Relaxed structures from a DFT study of an adlayer of HCOO on Mo(111)

They can include metastable forms and reference structures, such as a clean host or a free molecule. Learned potentials proposed many of the starting structures, and made any amorphous part.

A slab (C12H12Mo84O24), relaxed in rev-vdW-DF2 with the first 42 atoms held:
132
Lattice="11.7814 0 0 -5.8907 10.203 0 0 0 27.5" pbc="T T F"
Mo 9.257 0.486 6
Mo 1.683 1.943 6
Mo 5.891 3.401 6
Mo -1.683 4.859 6
Mo 2.525 6.316 6
Mo 6.732 7.774 6
Mo -0.841 9.231 6
Mo 6.732 0.972 6.909
Mo -0.841 2.429 6.909
Mo 3.366 3.887 6.909
Mo 7.574 5.344 6.909
Mo 0 6.802 6.909
Mo 4.208 8.26 6.909
Mo -3.366 9.717 6.909
Mo 0 0 7.818
Mo 4.208 1.458 7.818
Mo 8.415 2.915 7.818
Mo 0.842 4.373 7.818
Mo 5.049 5.83 7.818
Mo -2.525 7.288 7.818
Mo 1.683 8.745 7.818
Mo 9.257 0.486 8.727
Mo 1.683 1.943 8.727
Mo 5.891 3.401 8.727
Mo -1.683 4.859 8.727
Mo 2.525 6.316 8.727
Mo 6.732 7.774 8.727
Mo -0.841 9.231 8.727
Mo 6.732 0.972 9.636
Mo -0.841 2.429 9.636
Mo 3.366 3.887 9.636
Mo 7.574 5.344 9.636
Mo 0 6.802 9.636
Mo 4.208 8.26 9.636
Mo -3.366 9.717 9.636
Mo 0 0 10.545
Mo 4.208 1.458 10.545
Mo 8.415 2.915 10.545
Mo 0.842 4.373 10.545
Mo 5.049 5.83 10.545
Mo -2.525 7.288 10.545
Mo 1.683 8.745 10.545
Mo 1.674 1.949 11.442
Mo 6.738 7.768 11.448
Mo 9.258 0.488 11.461
Mo 5.901 3.404 11.468
Mo -1.681 4.857 11.492
Mo 2.502 6.3 11.473
Mo -0.845 9.236 11.474
Mo 4.194 8.246 12.312
Mo 6.742 0.979 12.354
Mo -0.847 2.414 12.378
Mo 3.36 3.88 12.375
Mo 7.585 5.336 12.351
Mo -0.025 6.787 12.385
Mo -3.376 9.73 12.351
Mo 4.22 1.505 13.3
Mo 8.456 2.905 13.335
Mo 5.029 5.814 13.274
Mo -2.526 7.307 13.31
Mo 1.674 8.738 13.281
Mo 5.886 10.171 13.291
Mo 0.815 4.357 13.371
Mo 1.715 2.02 14.084
Mo 6.759 7.776 14.118
Mo 9.266 0.449 14.196
Mo 5.906 3.405 14.186
Mo 2.449 6.265 14.177
Mo -0.87 9.246 14.164
Mo -1.726 4.817 14.255
Mo 6.792 0.956 15.048
Mo 7.513 5.317 15.049
Mo 4.163 8.235 14.953
Mo -0.871 2.178 15.121
Mo 0.015 6.916 15.135
Mo -3.421 9.806 15.069
Mo 3.414 3.966 15.278
Mo 4.294 1.553 15.842
Mo 5.047 5.94 15.779
Mo 1.677 8.745 15.829
Mo 8.516 2.811 15.937
Mo -2.753 7.475 15.867
O 0.998 1.379 16.004
Mo 0.536 4.251 15.989
Mo 5.982 9.66 16.209
O -1.017 5.52 16.468
O 2.827 2.657 16.833
C 1.485 2.521 16.875
O 4.797 7.902 16.989
O 3.303 0.089 17.098
O 6.679 0.065 17.097
O -1.108 3.01 17.14
O 6.672 5.383 17.062
O 0.796 7.255 17.138
O 3.865 4.955 17.163
O -4.36 8.282 17.238
O -1.554 8.359 17.466
O 8.377 1.396 17.639
O 5.317 2.242 17.567
C -1.657 5.591 17.636
O -2.711 6.223 17.673
O 7.949 3.754 17.841
O 1.202 5.168 17.843
O 2.855 8.65 17.799
C -1.866 9.502 17.832
H 1.16 2.294 17.898
C 7.47 0.626 17.971
C 7.045 4.587 18.012
C 1.183 6.405 18.026
C 3.989 8.219 17.998
O 5.58 10.177 18.204
C -1.132 2.725 18.481
C 3.796 4.889 18.49
H -1.218 5.065 18.493
C -4.479 7.973 18.555
H 9.98 1.893 18.721
C 4.932 2.106 18.822
H 6.369 7.42 18.782
H -1.515 9.886 18.8
H 3.192 4.047 18.861
H 7.314 0.365 19.029
H 3.851 1.881 18.971
H 6.561 4.7 18.995
H 1.515 6.813 18.995
H 4.367 8.02 19.006
O 4.339 5.707 19.217
C 0.345 0.329 19.302
O -0.516 3.378 19.29
O 1.422 0.894 19.352
O -3.663 8.24 19.405
O 5.699 2.216 19.771
H 11.561 0.072 20.226

A slab (C12H12Mo84O24), relaxed in rev-vdW-DF2 with the first 42 atoms held:
132
Lattice="11.7814 0 0 -5.8907 10.203 0 0 0 27.5" pbc="T T F"
Mo 9.257 0.486 6
Mo 1.683 1.943 6
Mo 5.891 3.401 6
Mo -1.683 4.859 6
Mo 2.525 6.316 6
Mo 6.732 7.774 6
Mo -0.841 9.231 6
Mo 6.732 0.972 6.909
Mo -0.841 2.429 6.909
Mo 3.366 3.887 6.909
Mo 7.574 5.344 6.909
Mo 0 6.802 6.909
Mo 4.208 8.26 6.909
Mo -3.366 9.717 6.909
Mo 0 0 7.818
Mo 4.208 1.458 7.818
Mo 8.415 2.915 7.818
Mo 0.842 4.373 7.818
Mo 5.049 5.83 7.818
Mo -2.525 7.288 7.818
Mo 1.683 8.745 7.818
Mo 9.257 0.486 8.727
Mo 1.683 1.943 8.727
Mo 5.891 3.401 8.727
Mo -1.683 4.859 8.727
Mo 2.525 6.316 8.727
Mo 6.732 7.774 8.727
Mo -0.841 9.231 8.727
Mo 6.732 0.972 9.636
Mo -0.841 2.429 9.636
Mo 3.366 3.887 9.636
Mo 7.574 5.344 9.636
Mo 0 6.802 9.636
Mo 4.208 8.26 9.636
Mo -3.366 9.717 9.636
Mo 0 0 10.545
Mo 4.208 1.458 10.545
Mo 8.415 2.915 10.545
Mo 0.842 4.373 10.545
Mo 5.049 5.83 10.545
Mo -2.525 7.288 10.545
Mo 1.683 8.745 10.545
Mo 1.672 1.957 11.447
Mo 6.742 7.765 11.447
Mo 9.265 0.491 11.454
Mo 5.887 3.409 11.469
Mo -1.673 4.851 11.473
Mo 2.494 6.296 11.491
Mo -0.838 9.225 11.47
Mo 6.731 0.975 12.334
Mo 4.202 8.247 12.312
Mo -3.359 9.722 12.334
Mo -0.818 2.43 12.378
Mo 3.342 3.876 12.393
Mo 7.583 5.327 12.356
Mo -0.014 6.772 12.394
Mo 4.199 1.494 13.281
Mo 8.44 2.898 13.322
Mo 5.013 5.823 13.27
Mo -2.51 7.283 13.31
Mo 1.685 8.74 13.283
Mo -5.876 10.186 13.292
Mo 0.825 4.357 13.438
Mo 9.312 0.487 14.133
Mo 1.712 1.952 14.137
Mo 6.777 7.757 14.102
Mo 5.868 3.404 14.19
Mo -1.653 4.788 14.208
Mo 2.449 6.28 14.224
Mo -0.849 9.225 14.179
Mo 4.211 8.269 14.947
Mo 6.696 0.951 14.985
Mo -3.371 9.778 15.03
Mo 7.461 5.297 15.059
Mo -0.845 2.235 15.161
Mo 0.064 6.962 15.203
Mo 3.422 3.959 15.29
Mo 5.057 5.95 15.793
Mo 1.777 8.892 15.826
Mo 4.263 1.47 15.873
Mo -2.706 7.46 15.864
Mo 8.405 2.669 15.998
O 0.92 1.491 16.085
O -2.66 4.641 16.092
Mo 0.543 4.397 16.18
Mo 6.077 9.66 16.205
O 2.837 2.661 16.817
O -0.854 5.814 16.759
O 7.663 0.846 16.901
C 1.492 2.571 16.957
C -2.189 5.662 16.979
O 4.853 7.894 16.981
O 3.196 0.035 17.09
O 6.677 5.331 17.089
O 10.123 2.219 17.16
O 3.947 4.889 17.18
O 0.778 7.564 17.183
O -4.346 8.11 17.278
O -1.736 8.292 17.625
O 5.233 1.877 17.683
O 2.939 8.726 17.746
O 7.607 3.452 17.86
O 1.383 5.519 17.884
C -2.058 9.455 17.912
H 1.244 2.298 17.991
C 6.905 4.465 18.03
H -2.453 5.476 18.026
C 4.043 8.241 17.975
O 11.473 0.02 18.145
C 1.198 6.733 18.084
C -1.333 2.922 18.208
O -0.449 3.786 18.172
C 7.416 0.631 18.257
H 0.685 10.128 18.383
C 3.771 4.933 18.502
C 7.3 7.706 18.546
C 4.684 2.082 18.875
H 3.166 4.104 18.895
H -1.828 9.86 18.909
H 3.624 1.758 18.973
H 6.464 4.667 19.017
H 4.389 8.034 18.992
O 8.11 1.059 19.129
H 9.879 2.697 19.125
O -3.747 6.929 19.124
H 1.414 7.157 19.079
H 6.428 8.154 19.051
O 4.255 5.808 19.199
C 0.263 0.366 19.279
O 1.457 0.541 19.473
O 5.284 2.583 19.811
H 11.295 0.494 20.095

A slab (C12H12Mo84O24), relaxed in rev-vdW-DF2 with the first 42 atoms held:
132
Lattice="11.7814 0 0 -5.8907 10.203 0 0 0 27.5" pbc="T T F"
Mo 9.257 0.486 6
Mo 1.683 1.943 6
Mo 5.891 3.401 6
Mo -1.683 4.859 6
Mo 2.525 6.316 6
Mo 6.732 7.774 6
Mo -0.841 9.231 6
Mo 6.732 0.972 6.909
Mo -0.841 2.429 6.909
Mo 3.366 3.887 6.909
Mo 7.574 5.344 6.909
Mo 0 6.802 6.909
Mo 4.208 8.26 6.909
Mo -3.366 9.717 6.909
Mo 0 0 7.818
Mo 4.208 1.458 7.818
Mo 8.415 2.915 7.818
Mo 0.842 4.373 7.818
Mo 5.049 5.83 7.818
Mo -2.525 7.288 7.818
Mo 1.683 8.745 7.818
Mo 9.257 0.486 8.727
Mo 1.683 1.943 8.727
Mo 5.891 3.401 8.727
Mo -1.683 4.859 8.727
Mo 2.525 6.316 8.727
Mo 6.732 7.774 8.727
Mo -0.841 9.231 8.727
Mo 6.732 0.972 9.636
Mo -0.841 2.429 9.636
Mo 3.366 3.887 9.636
Mo 7.574 5.344 9.636
Mo 0 6.802 9.636
Mo 4.208 8.26 9.636
Mo -3.366 9.717 9.636
Mo 0 0 10.545
Mo 4.208 1.458 10.545
Mo 8.415 2.915 10.545
Mo 0.842 4.373 10.545
Mo 5.049 5.83 10.545
Mo -2.525 7.288 10.545
Mo 1.683 8.745 10.545
Mo -1.689 4.863 11.443
Mo 9.241 0.477 11.473
Mo 1.681 1.953 11.453
Mo 5.891 3.402 11.454
Mo 2.531 6.327 11.479
Mo 6.728 7.751 11.474
Mo -0.835 9.211 11.474
Mo -0.856 2.414 12.333
Mo 3.377 3.904 12.348
Mo -3.373 9.711 12.31
Mo 6.74 0.979 12.375
Mo 7.559 5.318 12.39
Mo 0.005 6.785 12.373
Mo 4.183 8.255 12.384
Mo 5.87 10.195 13.239
Mo 4.213 1.443 13.264
Mo 0.865 4.401 13.291
Mo 5.071 5.841 13.332
Mo -2.554 7.245 13.347
Mo 8.399 2.934 13.359
Mo 1.683 8.72 13.353
Mo 1.671 1.961 14.127
Mo -1.659 4.814 14.095
Mo -0.866 9.196 14.142
Mo 9.223 0.507 14.216
Mo 5.843 3.448 14.206
Mo 6.694 7.764 14.165
Mo 2.504 6.275 14.311
Mo -0.825 2.371 14.981
Mo 3.385 3.82 15.037
Mo -3.404 9.733 14.966
Mo 6.736 0.949 15.077
Mo -0.084 6.84 15.119
Mo 4.25 8.304 15.135
Mo 7.525 5.349 15.278
Mo 0.003 0.107 15.812
Mo 4.088 1.347 15.78
Mo 0.985 4.303 15.878
Mo 5.176 5.805 15.938
Mo 1.534 8.911 15.914
Mo -2.678 7.389 16.019
O -1.5 5.541 16.111
O 6.064 2.58 16.169
O 3.004 6.959 16.4
O 7.992 3.708 16.65
Mo 8.989 1.948 16.842
O -1.293 3.314 16.767
O 5.943 0.045 17.011
O 3.62 3.064 17.034
C -0.876 4.611 17.012
O -3.758 9.022 17.021
C 7.085 2.797 17.068
O 0.433 7.43 17.136
O 4.895 8.945 17.086
O 7.951 6.168 17.27
C 2.706 6.336 17.538
O 1.975 5.343 17.565
O 2.637 10.2 17.579
O 0.202 0.971 17.741
O 1.166 3.021 17.655
O 3.283 0.57 17.807
O 4.894 4.704 17.801
O 5.588 6.984 17.846
O -1.629 7.66 17.943
C 4.247 3.657 17.982
C 5.455 8.2 17.986
C -3.231 9.725 17.996
H 6.752 2.952 18.101
H -0.987 4.896 18.066
C -0.397 7.543 18.121
C 5.862 0.377 18.308
C 0.773 2.01 18.25
H 3.136 6.758 18.448
H 5.636 1.444 18.481
C 7.944 5.905 18.588
C 2.953 9.731 18.788
O 8.973 2.259 18.896
H 5.79 8.716 18.902
H 4.192 3.205 18.988
H -3.412 9.352 19.018
O 7.447 4.936 19.115
H 0.023 7.473 19.133
H -3.323 6.705 19.158
O 2.693 8.598 19.153
O 0.065 9.802 19.233
H 0.934 1.962 19.344
H 9.377 0.255 19.42
C 9.554 2.98 19.826
O -1.125 3.511 19.771
H 8.924 3.05 20.74

A slab (C14H14Mo84O28), relaxed in rev-vdW-DF2 with the first 42 atoms held:
140
Lattice="11.7814 0 0 -5.8907 10.203 0 0 0 27.5" pbc="T T F"
Mo 9.257 0.486 6
Mo 1.683 1.943 6
Mo 5.891 3.401 6
Mo -1.683 4.859 6
Mo 2.525 6.316 6
Mo 6.732 7.774 6
Mo -0.841 9.231 6
Mo 6.732 0.972 6.909
Mo -0.841 2.429 6.909
Mo 3.366 3.887 6.909
Mo 7.574 5.344 6.909
Mo 0 6.802 6.909
Mo 4.208 8.26 6.909
Mo -3.366 9.717 6.909
Mo 0 0 7.818
Mo 4.208 1.458 7.818
Mo 8.415 2.915 7.818
Mo 0.842 4.373 7.818
Mo 5.049 5.83 7.818
Mo -2.525 7.288 7.818
Mo 1.683 8.745 7.818
Mo 9.257 0.486 8.727
Mo 1.683 1.943 8.727
Mo 5.891 3.401 8.727
Mo -1.683 4.859 8.727
Mo 2.525 6.316 8.727
Mo 6.732 7.774 8.727
Mo -0.841 9.231 8.727
Mo 6.732 0.972 9.636
Mo -0.841 2.429 9.636
Mo 3.366 3.887 9.636
Mo 7.574 5.344 9.636
Mo 0 6.802 9.636
Mo 4.208 8.26 9.636
Mo -3.366 9.717 9.636
Mo 0 0 10.545
Mo 4.208 1.458 10.545
Mo 8.415 2.915 10.545
Mo 0.842 4.373 10.545
Mo 5.049 5.83 10.545
Mo -2.525 7.288 10.545
Mo 1.683 8.745 10.545
Mo 1.694 1.946 11.446
Mo 9.248 0.498 11.458
Mo 5.889 3.392 11.495
Mo -1.687 4.873 11.45
Mo 2.497 6.298 11.471
Mo 6.755 7.771 11.463
Mo -0.852 9.243 11.476
Mo 4.206 8.241 12.28
Mo 6.703 0.968 12.412
Mo -0.84 2.421 12.35
Mo 3.397 3.88 12.374
Mo 7.573 5.35 12.364
Mo -0.043 6.811 12.401
Mo -3.341 9.733 12.391
Mo 5.031 5.817 13.244
Mo -5.875 10.18 13.234
Mo 8.431 2.89 13.314
Mo 0.83 4.368 13.343
Mo 1.665 8.774 13.255
Mo 4.233 1.478 13.425
Mo -2.527 7.334 13.396
Mo 1.735 2.041 14.022
Mo 9.275 0.455 14.141
Mo -1.66 4.787 14.092
Mo 2.469 6.277 14.133
Mo 6.754 7.817 14.174
Mo 5.909 3.395 14.263
Mo -0.901 9.231 14.266
Mo 4.214 8.204 14.877
Mo 7.429 5.414 15.034
Mo -0.81 2.158 15.079
Mo 0.05 6.838 15.137
Mo 6.852 1.061 15.219
Mo 3.44 3.998 15.228
Mo -3.598 9.837 15.169
Mo 5.04 5.951 15.805
Mo 1.82 8.685 15.784
O 1.033 1.351 15.922
O -2.635 4.946 15.947
Mo 8.674 2.954 15.989
Mo 0.436 4.271 15.995
Mo 4.265 1.427 16.123
Mo 5.692 9.831 16.152
O -0.849 8.409 16.274
O 2.78 2.66 16.662
O -0.766 5.828 16.72
Mo -2.823 7.927 16.707
O 5.771 0.289 16.837
C 1.432 2.501 16.767
C -2.117 5.88 16.919
O 1.425 6.885 16.91
O 8.163 1.226 16.952
O 4.823 7.968 16.955
C 0.103 9.155 17.035
O -1.197 3.09 17.143
O 3.815 4.944 17.131
O 6.627 5.271 17.056
O -2.87 10.198 17.258
O 2.901 8.822 17.748
H 1.107 2.308 17.798
O 5.081 2.464 17.796
O 7.821 3.584 17.854
O 1.214 4.914 17.902
H -2.392 5.534 17.929
O -4.414 7.696 17.887
C 3.878 8.081 17.925
O 11.567 0.281 18.042
C 6.905 4.42 17.994
C 1.46 6.14 17.96
H 0.059 8.87 18.094
C 8.157 0.982 18.294
C 2.533 0.23 18.541
C 3.818 4.672 18.459
H 7.289 0.393 18.615
C -1.147 3.22 18.554
O -1.993 8.168 18.613
H 3.256 3.77 18.733
H 3.958 7.309 18.698
H -2.067 3.688 18.934
H 6.343 4.452 18.935
H 1.776 6.592 18.911
H -3.888 9.557 18.927
O 9.026 1.358 19.038
C 5.315 1.958 18.997
H 5.164 0.86 19.086
O 2.706 1.258 19.134
C 7.203 7.094 19.07
O -0.195 2.928 19.213
O 4.351 5.425 19.25
C 5.384 10.175 19.286
O 7.947 6.25 19.539
O -0.601 6.605 19.487
H 6.291 7.441 19.587
C -1.435 7.489 19.597
O 4.899 9.108 19.649
O 5.688 2.62 19.949
H -0.242 0.764 20.01
H -1.768 7.851 20.594

A slab (C14H14Mo84O28), relaxed in rev-vdW-DF2 with the first 42 atoms held:
140
Lattice="11.7814 0 0 -5.8907 10.203 0 0 0 27.5" pbc="T T F"
Mo 9.257 0.486 6
Mo 1.683 1.943 6
Mo 5.891 3.401 6
Mo -1.683 4.859 6
Mo 2.525 6.316 6
Mo 6.732 7.774 6
Mo -0.841 9.231 6
Mo 6.732 0.972 6.909
Mo -0.841 2.429 6.909
Mo 3.366 3.887 6.909
Mo 7.574 5.344 6.909
Mo 0 6.802 6.909
Mo 4.208 8.26 6.909
Mo -3.366 9.717 6.909
Mo 0 0 7.818
Mo 4.208 1.458 7.818
Mo 8.415 2.915 7.818
Mo 0.842 4.373 7.818
Mo 5.049 5.83 7.818
Mo -2.525 7.288 7.818
Mo 1.683 8.745 7.818
Mo 9.257 0.486 8.727
Mo 1.683 1.943 8.727
Mo 5.891 3.401 8.727
Mo -1.683 4.859 8.727
Mo 2.525 6.316 8.727
Mo 6.732 7.774 8.727
Mo -0.841 9.231 8.727
Mo 6.732 0.972 9.636
Mo -0.841 2.429 9.636
Mo 3.366 3.887 9.636
Mo 7.574 5.344 9.636
Mo 0 6.802 9.636
Mo 4.208 8.26 9.636
Mo -3.366 9.717 9.636
Mo 0 0 10.545
Mo 4.208 1.458 10.545
Mo 8.415 2.915 10.545
Mo 0.842 4.373 10.545
Mo 5.049 5.83 10.545
Mo -2.525 7.288 10.545
Mo 1.683 8.745 10.545
Mo 1.695 1.947 11.446
Mo -1.686 4.874 11.449
Mo 9.249 0.497 11.457
Mo 5.889 3.394 11.494
Mo 2.497 6.298 11.472
Mo 6.756 7.771 11.464
Mo -0.852 9.242 11.474
Mo 4.207 8.241 12.28
Mo 6.705 0.969 12.409
Mo -0.838 2.422 12.351
Mo 3.396 3.881 12.374
Mo 7.574 5.351 12.364
Mo -0.044 6.81 12.404
Mo -3.342 9.733 12.391
Mo 5.031 5.817 13.244
Mo -5.873 10.182 13.235
Mo 8.432 2.889 13.309
Mo 0.832 4.367 13.349
Mo 1.663 8.771 13.256
Mo 4.233 1.481 13.421
Mo -2.527 7.335 13.398
Mo 1.739 2.037 14.026
Mo 9.278 0.456 14.139
Mo -1.652 4.787 14.089
Mo 2.466 6.278 14.136
Mo 6.754 7.819 14.177
Mo 5.908 3.396 14.26
Mo -0.903 9.233 14.255
Mo 4.218 8.207 14.877
Mo 7.431 5.415 15.03
Mo -0.806 2.16 15.079
Mo 0.04 6.832 15.149
Mo 6.85 1.062 15.207
Mo 3.439 4.002 15.229
Mo -3.594 9.842 15.172
Mo 5.041 5.953 15.804
Mo 1.829 8.686 15.781
O 1.031 1.362 15.929
O -2.63 4.931 15.934
Mo 8.668 2.939 15.982
Mo 0.424 4.282 16.01
Mo 4.258 1.432 16.122
O -0.85 8.417 16.25
Mo 5.704 9.833 16.155
O 2.776 2.667 16.664
Mo -2.832 7.909 16.695
O 5.767 0.295 16.816
C 1.429 2.512 16.772
O -0.785 5.835 16.77
O 8.158 1.213 16.948
C -2.15 5.863 16.911
O 1.426 6.891 16.912
O 4.84 7.968 16.953
C 0.101 9.165 17.017
O -1.208 3.079 17.145
O 3.81 4.951 17.132
O 6.628 5.275 17.054
O -2.859 10.176 17.279
O 2.917 8.825 17.732
H 1.109 2.316 17.804
O 5.065 2.454 17.799
O 7.805 3.572 17.841
O 1.196 4.94 17.94
H -2.466 5.511 17.907
O -4.403 7.715 17.906
C 3.893 8.088 17.923
O -0.158 0.274 18.048
C 6.895 4.415 17.986
C 1.486 6.159 17.969
H 0.08 8.881 18.08
C 8.158 0.964 18.29
C 3.82 4.677 18.461
O -1.888 8.036 18.541
C 2.591 0.217 18.574
H 7.295 0.372 18.62
C -1.175 3.204 18.55
H 3.257 3.777 18.736
H 3.97 7.321 18.702
H 9.666 3.638 18.923
H 6.33 4.443 18.924
H 1.809 6.628 18.91
O 9.035 1.337 19.026
C 5.315 1.949 19
H -3.682 9.506 19.043
H 5.178 0.85 19.094
O 2.668 1.287 19.111
C 7.222 7.112 19.089
O -0.218 2.949 19.22
O 4.36 5.429 19.249
C 5.424 10.17 19.288
C -1.163 7.35 19.406
O 7.914 6.204 19.515
O 4.907 9.116 19.643
H 6.363 7.519 19.65
H -1.608 6.396 19.753
O -0.086 7.752 19.829
O 5.686 2.62 19.946
H -0.186 0.748 20.018

A slab (C14H14Mo84O28), relaxed in rev-vdW-DF2 with the first 42 atoms held:
140
Lattice="11.7814 0 0 -5.8907 10.203 0 0 0 27.5" pbc="T T F"
Mo 9.257 0.486 6
Mo 1.683 1.943 6
Mo 5.891 3.401 6
Mo -1.683 4.859 6
Mo 2.525 6.316 6
Mo 6.732 7.774 6
Mo -0.841 9.231 6
Mo 6.732 0.972 6.909
Mo -0.841 2.429 6.909
Mo 3.366 3.887 6.909
Mo 7.574 5.344 6.909
Mo 0 6.802 6.909
Mo 4.208 8.26 6.909
Mo -3.366 9.717 6.909
Mo 0 0 7.818
Mo 4.208 1.458 7.818
Mo 8.415 2.915 7.818
Mo 0.842 4.373 7.818
Mo 5.049 5.83 7.818
Mo -2.525 7.288 7.818
Mo 1.683 8.745 7.818
Mo 9.257 0.486 8.727
Mo 1.683 1.943 8.727
Mo 5.891 3.401 8.727
Mo -1.683 4.859 8.727
Mo 2.525 6.316 8.727
Mo 6.732 7.774 8.727
Mo -0.841 9.231 8.727
Mo 6.732 0.972 9.636
Mo -0.841 2.429 9.636
Mo 3.366 3.887 9.636
Mo 7.574 5.344 9.636
Mo 0 6.802 9.636
Mo 4.208 8.26 9.636
Mo -3.366 9.717 9.636
Mo 0 0 10.545
Mo 4.208 1.458 10.545
Mo 8.415 2.915 10.545
Mo 0.842 4.373 10.545
Mo 5.049 5.83 10.545
Mo -2.525 7.288 10.545
Mo 1.683 8.745 10.545
Mo 1.695 1.938 11.43
Mo 9.246 0.495 11.459
Mo 5.896 3.393 11.49
Mo -1.692 4.872 11.456
Mo 2.502 6.305 11.461
Mo 6.75 7.765 11.468
Mo -0.857 9.241 11.468
Mo 4.204 8.239 12.284
Mo 6.711 0.968 12.415
Mo -0.843 2.422 12.351
Mo 3.402 3.87 12.367
Mo 7.579 5.34 12.373
Mo -0.053 6.824 12.399
Mo -3.343 9.727 12.393
Mo -5.877 10.183 13.238
Mo 8.441 2.894 13.319
Mo 0.834 4.378 13.259
Mo 5.025 5.808 13.254
Mo 1.652 8.768 13.261
Mo 4.234 1.472 13.415
Mo -2.542 7.329 13.397
Mo 1.73 2.027 14.026
Mo 9.301 0.461 14.148
Mo 2.433 6.275 14.119
Mo -1.618 4.818 14.153
Mo 6.756 7.804 14.186
Mo 5.916 3.386 14.264
Mo -0.921 9.242 14.265
Mo 4.207 8.201 14.883
Mo 7.44 5.37 15.034
Mo -0.789 2.189 15.088
Mo 6.851 1.05 15.193
Mo 3.425 3.969 15.205
Mo -0.039 6.856 15.162
Mo -3.602 9.818 15.175
Mo 0.695 4.259 15.771
Mo 5.027 5.932 15.788
Mo 1.829 8.689 15.784
O 1.002 1.36 15.941
Mo 8.639 2.912 15.985
O -2.627 4.896 16.018
Mo 4.228 1.451 16.133
Mo 5.72 9.807 16.157
O -0.779 8.592 16.282
O 2.728 2.656 16.685
C 1.381 2.47 16.819
O 5.804 0.44 16.852
O 8.229 1.142 16.926
O -1.226 6.379 16.945
O 1.242 6.971 16.935
Mo -2.663 7.862 16.863
O 4.853 7.946 16.957
C 0.162 9.309 17.046
O -1.326 2.943 17.137
O 3.728 4.98 17.111
O 6.595 5.254 17.059
C -2.407 5.774 17.1
O -2.897 10.116 17.275
O 2.909 8.755 17.742
H 1.065 2.269 17.848
O 4.972 2.514 17.835
O 7.701 3.496 17.835
O 0.985 4.964 17.791
C 1.308 6.167 17.928
O -4.348 7.742 17.94
C 3.903 8.04 17.925
O 11.612 0.234 18.049
C 6.821 4.371 17.984
H -2.603 5.314 18.07
H 0.14 9.015 18.107
C 8.163 0.93 18.282
C 3.714 4.69 18.436
C -1.246 3.135 18.508
C 2.54 0.186 18.576
H 7.266 0.389 18.601
H 3.095 3.822 18.697
H 3.994 7.277 18.706
O -1.849 8.217 18.702
H 9.604 3.562 18.907
H 6.264 4.425 18.928
H 1.653 6.557 18.897
O 9.029 1.273 19.043
C 5.254 1.995 19.023
H -3.799 9.503 19.032
H 5.148 0.892 19.102
O 2.669 1.252 19.104
C 7.191 7.105 19.09
O -0.269 2.927 19.177
O 4.276 5.404 19.243
C 5.403 10.152 19.295
O 7.9 6.249 19.59
H 6.247 7.438 19.555
C -1.135 7.488 19.556
O 4.899 9.099 19.665
H -1.632 6.566 19.919
O -0.029 7.836 19.936
H -0.225 0.752 20.007
O 5.62 2.659 19.976
